Relaxed surfaces of ZrTiSi2 (Pmn21)

Miller indices refer to the conventional cell with roughly a = 3.7 Å, b = 6.8 Å, c = 5.2 Å. A slab's termination, or an adsorbate's site, needn't be the most stable one. Unless it was free, the lattice is the bulk crystal's, which may come from another functional.

A (120) slab (16 Si, 8 Ti and 8 Zr atoms), relaxed in r2SCAN:
32
Lattice="5.1731 0 0 0 10.0379 0 0 0 23.4681" pbc="T T F"
Si 2.484 9.016 7.419
Si 1.408 4.157 7.564
Zr 2.604 1.672 7.832
Ti 1.276 6.665 7.911
Si 3.919 7.218 8.107
Si 5.141 2.363 8.25
Ti 3.899 4.649 8.338
Zr 5.166 9.651 8.299
Si 2.572 6.271 10.029
Si 1.33 1.398 10.152
Ti 1.302 3.976 10.212
Zr 2.598 9.007 10.229
Ti 3.883 1.936 10.697
Zr 0.015 6.937 10.697
Si 3.983 4.504 10.852
Si 5.09 9.674 10.988
Si 2.504 3.536 12.48
Si 1.396 8.707 12.616
Ti 1.296 1.236 12.771
Zr 2.601 6.273 12.771
Zr 0.012 4.204 13.239
Si 3.916 1.775 13.316
Ti 3.889 9.234 13.256
Si 5.158 6.939 13.439
Ti 1.312 8.562 15.13
Si 2.554 0.81 15.218
Zr 2.58 3.559 15.169
Si 1.332 5.992 15.362
Zr 0.017 1.501 15.636
Ti 3.862 6.546 15.558
Si 3.994 9.054 15.904
Si 5.071 4.195 16.05

A (120) slab with Cl added as an adsorbate (1 Cl, 32 Si, 16 Ti and 16 Zr atoms), relaxed in r2SCAN with the first 32 atoms held:
65
Lattice="-10.3463 0 0 -5.1731 -10.0379 0 0 0 23.4681" pbc="T T F"
Si -7.862 -1.022 6.169
Si -2.689 -1.022 6.169
Si -8.938 -5.881 6.314
Si -3.765 -5.881 6.314
Zr -12.916 -8.366 6.582
Zr -7.742 -8.366 6.582
Ti -9.07 -3.373 6.661
Ti -3.897 -3.373 6.661
Si -11.601 -2.82 6.857
Si -6.428 -2.82 6.857
Si -10.378 -7.675 7
Si -5.205 -7.675 7
Zr -10.353 -0.387 7.049
Zr -5.18 -0.387 7.049
Ti -11.62 -5.389 7.088
Ti -6.447 -5.389 7.088
Si -7.775 -3.766 8.779
Si -2.602 -3.766 8.779
Si -14.19 -8.64 8.902
Si -9.016 -8.64 8.902
Ti -9.044 -6.062 8.962
Ti -3.871 -6.062 8.962
Zr -7.748 -1.031 8.979
Zr -2.575 -1.031 8.979
Ti -11.637 -8.102 9.447
Ti -6.463 -8.102 9.447
Zr -10.331 -3.101 9.447
Zr -5.158 -3.101 9.447
Si -11.536 -5.534 9.602
Si -6.363 -5.534 9.602
Si -10.429 -0.364 9.738
Si -5.256 -0.364 9.738
Si -12.999 -6.514 11.238
Si -7.843 -6.502 11.234
Si -8.95 -1.331 11.364
Si -3.781 -1.331 11.366
Ti -14.208 -8.801 11.531
Ti -9.041 -8.807 11.503
Zr -7.748 -3.764 11.515
Zr -2.576 -3.767 11.516
Zr -10.329 -5.827 11.99
Zr -5.154 -5.836 11.989
Ti -6.454 -0.796 11.995
Ti -1.291 -0.797 11.999
Si -11.57 -8.259 12.133
Si -6.425 -8.26 12.067
Si -10.369 -3.093 12.18
Si -5.19 -3.103 12.184
Si -7.802 -9.227 13.935
Zr -12.939 -6.474 13.932
Zr -7.768 -6.467 13.924
Ti -9.042 -1.465 13.876
Ti -3.872 -1.479 13.877
Si -12.959 -9.22 13.981
Si -9.019 -4.033 14.099
Si -3.844 -4.046 14.111
Ti -11.661 -3.485 14.303
Ti -6.49 -3.508 14.299
Zr -5.161 -8.539 14.394
Si -6.396 -1.022 14.614
Si -1.2 -0.975 14.646
Zr -10.314 -8.564 14.705
Si -10.457 -5.795 14.774
Si -5.272 -5.844 14.797
Cl -10.074 -8.674 17.076

A (120) slab with Cl added as an adsorbate (1 Cl, 32 Si, 16 Ti and 16 Zr atoms), relaxed in r2SCAN with the first 32 atoms held:
65
Lattice="-10.3463 0 0 -5.1731 -10.0379 0 0 0 23.4681" pbc="T T F"
Si -7.862 -1.022 6.169
Si -2.689 -1.022 6.169
Si -8.938 -5.881 6.314
Si -3.765 -5.881 6.314
Zr -12.916 -8.366 6.582
Zr -7.742 -8.366 6.582
Ti -9.07 -3.373 6.661
Ti -3.897 -3.373 6.661
Si -11.601 -2.82 6.857
Si -6.428 -2.82 6.857
Si -10.378 -7.675 7
Si -5.205 -7.675 7
Zr -10.353 -0.387 7.049
Zr -5.18 -0.387 7.049
Ti -11.62 -5.389 7.088
Ti -6.447 -5.389 7.088
Si -7.775 -3.766 8.779
Si -2.602 -3.766 8.779
Si -14.19 -8.64 8.902
Si -9.016 -8.64 8.902
Ti -9.044 -6.062 8.962
Ti -3.871 -6.062 8.962
Zr -7.748 -1.031 8.979
Zr -2.575 -1.031 8.979
Ti -11.637 -8.102 9.447
Ti -6.463 -8.102 9.447
Zr -10.331 -3.101 9.447
Zr -5.158 -3.101 9.447
Si -11.536 -5.534 9.602
Si -6.363 -5.534 9.602
Si -10.429 -0.364 9.738
Si -5.256 -0.364 9.738
Si -7.831 -6.511 11.227
Si -13.002 -6.498 11.269
Si -8.956 -1.332 11.36
Si -3.775 -1.337 11.365
Ti -14.22 -8.792 11.502
Ti -9.028 -8.809 11.524
Zr -7.751 -3.765 11.514
Zr -2.577 -3.77 11.533
Si -11.584 -8.261 12.048
Zr -10.328 -5.835 11.982
Zr -5.158 -5.834 11.987
Ti -6.445 -0.808 11.98
Ti -1.281 -0.8 12.008
Si -6.407 -8.258 12.116
Si -10.37 -3.105 12.183
Si -5.192 -3.1 12.18
Si -12.934 -9.299 13.808
Zr -7.802 -6.49 13.912
Ti -9.041 -1.493 13.87
Ti -3.86 -1.472 13.882
Si -7.786 -9.224 13.997
Zr -12.974 -6.53 14.034
Si -9.033 -4.055 14.103
Si -3.854 -4.041 14.133
Ti -11.662 -3.494 14.307
Ti -6.514 -3.459 14.282
Zr -10.336 -8.548 14.392
Zr -5.099 -8.515 14.537
Si -5.404 -5.732 14.705
Si -6.356 -0.97 14.652
Si -1.178 -0.976 14.658
Si -10.472 -5.848 14.792
Cl -13.872 -7.702 16.399
